Relaxed surfaces of CAl2Fe6 (Fm-3m)

Miller indices refer to the conventional cell with roughly a = 7.3 Å. A slab's termination, or an adsorbate's site, needn't be the most stable one. Unless it was free, the lattice is the bulk crystal's, which may come from another functional.

A (111) slab (6 Al, 3 C and 18 Fe atoms, net moment 31.7 μB), relaxed in PBEsol:
27
Lattice="5.1391 0 0 -2.5696 4.4506 0 0 0 24.7175" pbc="T T F"
Al 0 0 6.894
Fe 2.57 0.093 7.142
Fe 1.365 2.179 7.142
Fe 3.774 2.179 7.142
C 0 2.967 8.152
Fe 0 1.405 9.227
Fe -1.353 3.748 9.227
Fe 1.353 3.748 9.227
Al 2.57 1.484 9.252
Fe 1.228 0.709 11.276
Fe 3.911 0.709 11.276
Al 0 2.967 11.288
Fe 2.57 3.033 11.276
C 2.57 1.484 12.359
Al 0 0 13.429
Fe -1.228 2.258 13.442
Fe 1.228 2.258 13.442
Fe 0 4.385 13.442
Al 2.57 1.484 15.465
Fe 0 1.562 15.49
Fe -1.216 3.669 15.49
Fe 1.216 3.669 15.49
C 0 0 16.566
Fe 1.365 0.788 17.576
Fe 3.774 0.788 17.576
Fe 2.57 2.874 17.576
Al 0 2.967 17.824

A (100) slab (6 Al, 3 C and 18 Fe atoms, net moment 31.6 μB), relaxed in PBEsol with the first 9 atoms held:
27
Lattice="5.1391 0 0 0 5.1391 0 0 0 23.3004" pbc="T T F"
Fe 2.57 2.57 10.704
Al 2.57 0 10.779
Al 0 2.57 10.779
Fe 0 0 10.855
Fe 1.231 1.231 12.596
Fe 3.908 1.231 12.596
C 2.57 2.57 12.596
Fe 1.231 3.908 12.596
Fe 3.908 3.908 12.596
Al 2.57 0 7.118
Al 0 2.57 7.118
Fe 0 0 7.154
Fe 2.57 2.57 7.34
Fe 1.334 1.334 8.948
Fe 3.805 1.334 8.948
Fe 1.334 3.805 8.948
Fe 3.805 3.805 8.948
C 0 0 8.966
Fe 0 0 14.429
Al 2.57 0 14.409
Al 0 2.57 14.409
Fe 2.57 2.57 14.5
Fe 1.328 1.328 16.184
Fe 3.811 1.328 16.184
Fe 1.328 3.811 16.184
Fe 3.811 3.811 16.184
C 0 0 16.486

A (311) slab (10 Al, 5 C and 30 Fe atoms, net moment 54.6 μB), relaxed in PBEsol:
45
Lattice="5.1391 0 0 -2.5696 8.5223 0 0 0 24.0466" pbc="T T F"
Al 0 7.661 7.168
Fe 1.347 3.383 7.262
Fe 3.792 3.383 7.262
C 0 4.689 7.429
Fe 2.57 7.54 7.376
Al 0 1.46 8.09
Fe 2.57 1.472 8.079
Fe -1.305 5.779 8.169
Fe 1.305 5.779 8.169
Fe 0 3.836 9.313
Al 2.57 3.872 9.334
Fe -1.324 8.085 9.311
Fe 1.324 8.085 9.311
C 2.57 0.798 9.832
Al 0 6.189 10.347
Fe 2.57 6.206 10.304
Fe 1.215 1.979 10.376
Fe 3.924 1.979 10.376
Fe -1.22 4.218 11.46
Fe 1.22 4.218 11.46
Fe 0 8.501 11.55
Al 2.57 8.517 11.494
C 2.57 5.423 12.023
Fe 0 2.345 12.497
Al 2.57 2.33 12.552
Fe -1.22 6.628 12.587
Fe 1.22 6.628 12.587
Fe 1.354 0.345 13.671
Fe 3.785 0.345 13.671
Fe 2.57 4.641 13.743
Al 0 4.657 13.7
C 0 1.526 14.215
Fe 1.324 2.761 14.736
Fe 3.815 2.761 14.736
Fe 0 7.011 14.733
Al 2.57 6.974 14.713
Fe -1.305 5.067 15.877
Fe 1.305 5.067 15.877
Fe 0 0.852 15.968
Al 2.57 0.864 15.957
C 0 6.158 16.618
Fe 2.57 3.307 16.67
Fe -1.347 7.463 16.785
Fe 1.347 7.463 16.785
Al 0 3.185 16.879

A (110) slab (8 Al, 4 C and 24 Fe atoms, net moment 39 μB), relaxed in PBEsol:
36
Lattice="5.1391 0 0 0 7.2679 0 0 0 24.3115" pbc="T T F"
Fe 1.32 0 7.314
Fe 3.819 0 7.314
Fe 2.57 1.8 8.333
Al 0 1.913 8.296
C 2.57 3.634 8.251
Al 0 5.355 8.296
Fe 2.57 5.467 8.333
Fe 1.311 0 9.565
Fe 3.828 0 9.565
Fe 1.248 3.634 9.592
Fe 3.891 3.634 9.592
C 0 0 10.899
Al 2.57 1.817 10.859
Fe 0 1.909 10.869
Fe 0 5.359 10.869
Al 2.57 5.451 10.859
Fe 1.234 3.634 12.079
Fe 3.905 3.634 12.079
Fe 1.335 0 12.232
Fe 3.804 0 12.232
Fe 2.57 1.725 13.442
C 2.57 3.634 13.412
Fe 2.57 5.543 13.442
Al 0 1.817 13.453
Al 0 5.451 13.453
Fe 1.321 0 14.72
Fe 3.818 0 14.72
Fe 1.259 3.634 14.746
Fe 3.88 3.634 14.746
Al 2.57 1.721 16.016
Fe 0 1.833 15.978
Fe 0 5.434 15.978
Al 2.57 5.547 16.016
C 0 0 16.061
Fe 1.25 3.634 16.998
Fe 3.89 3.634 16.998

A (211) slab (14 Al, 7 C and 42 Fe atoms, net moment 76.6 μB), relaxed in PBEsol:
63
Lattice="5.1391 0 0 0 12.5883 0 0 0 24.5865" pbc="T T F"
Fe 1.323 2.496 7.406
Fe 3.817 2.496 7.406
C 0 3.815 7.64
Al 0 6.819 7.607
Fe 2.57 6.71 7.794
Al 0 0.417 7.964
Fe 2.57 0.598 8.096
Fe 1.306 4.856 8.455
Fe 3.833 4.856 8.455
Al 2.57 9.103 8.689
Fe 0 9.108 8.787
Fe 1.219 11.141 9.181
Fe 3.92 11.141 9.181
Fe 0 2.83 9.463
Al 2.57 2.893 9.485
C 2.57 12.333 9.745
Fe 1.341 7.045 9.764
Fe 3.798 7.045 9.764
Fe 1.215 0.93 10.368
Fe 3.924 0.93 10.368
C 0 8.194 10.403
Fe 2.57 5.118 10.644
Al 0 5.083 10.673
Fe 1.32 9.374 11.027
Fe 3.819 9.374 11.027
Fe 2.57 11.408 11.381
Al 0 11.508 11.362
Fe 1.223 3.045 11.634
Fe 3.916 3.045 11.634
Fe 0 7.273 12.047
Al 2.57 7.326 11.997
C 2.57 4.196 12.293
Fe 0 1.119 12.54
Al 2.57 1.067 12.589
Fe 1.223 5.347 12.953
Fe 3.916 5.347 12.953
Al 0 9.472 13.224
Fe 2.57 9.573 13.206
Fe 1.32 11.606 13.56
Fe 3.819 11.606 13.56
Al 0 3.309 13.914
Fe 2.57 3.274 13.942
C 0 0.199 14.183
Fe 1.215 7.463 14.219
Fe 3.924 7.463 14.219
Fe 1.341 1.347 14.822
Fe 3.798 1.347 14.822
C 2.57 8.647 14.841
Al 2.57 5.5 15.102
Fe 0 5.562 15.123
Fe 1.219 9.839 15.406
Fe 3.92 9.839 15.406
Fe 0 11.873 15.799
Al 2.57 11.878 15.897
Fe 1.306 3.537 16.132
Fe 3.833 3.537 16.132
Fe 2.57 7.795 16.491
Al 0 7.975 16.622
Fe 2.57 1.682 16.793
C 0 4.577 16.946
Al 0 1.573 16.979
Fe 1.323 5.897 17.181
Fe 3.817 5.897 17.181
